Relaxed point defects in Y10Rh3Pd27 (I4/m)

Each is one defect in a periodic cell, named by the atoms that it adds and removes. Nearby atoms may have rearranged, and its site needn't be the most stable one. Unless it was free, the lattice is the bulk crystal's, which may come from another functional.

One interstitial C atom (CPd54Rh6Y20), relaxed in PBEsol with the lattice free:
81
Lattice="-6.4069 -6.4069 8.117 -6.4069 6.4069 -8.117 0 -25.6276 16.234" pbc="T T T"
Pd -5.745 1.92 -4.045
Y -6.393 0.004 -2.022
Y -10.23 1.289 -2.027
Pd -3.819 1.28 -2.021
Pd -5.753 -4.482 0.005
Pd -9.608 -3.2 0.005
Pd -3.19 -3.188 0.005
Pd -7.04 -1.915 0.005
Rh -10.857 -0.644 0.005
Pd -4.464 -0.644 0.005
Pd -6.393 -6.403 2.043
Pd -10.23 -5.135 2.037
Y -3.831 -5.116 2.036
Y -7.68 -3.841 2.036
Pd -1.261 -3.828 2.031
Y -11.515 -2.565 2.036
Pd -5.125 -2.565 2.037
Pd -5.745 -10.894 4.055
Pd -9.596 -9.606 4.063
Pd -7.032 -8.327 4.078
Pd -10.884 -7.051 4.055
Pd -4.469 -7.041 4.078
Pd -8.317 -5.764 4.078
Pd -1.901 -5.755 4.055
Pd -5.754 -4.479 4.078
Y -6.393 -12.81 6.095
Y -10.238 -11.523 6.091
Pd -3.824 -11.542 6.09
Pd -7.668 -10.235 6.096
Y -1.273 -10.248 6.091
Pd -11.532 -8.972 6.09
Y -5.108 -8.972 6.09
Y -8.962 -7.687 6.09
Pd -2.56 -7.678 6.096
Rh -6.393 -6.403 6.074
Rh -5.745 -17.274 8.122
Pd -9.585 -16.012 8.122
Pd -7.041 -14.738 8.122
Pd -4.474 -13.456 8.122
Pd -10.879 -13.449 8.122
Pd -8.312 -12.163 8.122
Pd -1.907 -12.17 8.122
Pd -5.745 -10.881 8.122
Rh -7.041 -8.345 8.122
Pd -10.226 -17.941 10.148
Pd -5.117 -15.384 10.148
Y -6.393 -12.81 10.149
Rh -6.393 -19.216 10.17
Y -3.823 -17.932 10.153
Y -7.677 -16.647 10.153
Pd -1.254 -16.647 10.154
Y -11.513 -15.371 10.153
Pd -8.962 -14.077 10.154
Y -2.547 -14.096 10.153
Pd -9.596 -22.42 12.18
Pd -7.032 -21.14 12.166
Pd -10.884 -19.864 12.189
Pd -4.469 -19.855 12.166
Pd -8.317 -18.578 12.166
Pd -1.901 -18.568 12.189
Pd -5.754 -17.293 12.166
Pd -9.596 -16.013 12.18
Pd -7.041 -14.725 12.189
Pd -7.661 -23.054 14.207
Y -1.27 -23.054 14.207
Pd -11.524 -21.791 14.213
Y -5.106 -21.778 14.208
Y -8.954 -20.503 14.208
Pd -2.555 -20.484 14.207
Pd -6.393 -19.216 14.201
C -12.8 -25.623 16.239
Pd -8.322 -24.975 16.239
Rh -1.929 -24.975 16.239
Pd -5.746 -23.704 16.239
Pd -9.596 -22.431 16.239
Pd -7.033 -21.137 16.239
Pd -8.967 -26.899 18.265
Y -2.555 -26.908 18.27
Y -6.393 -25.623 18.266
Pd -9.596 -28.827 20.297
Pd -7.041 -27.539 20.289
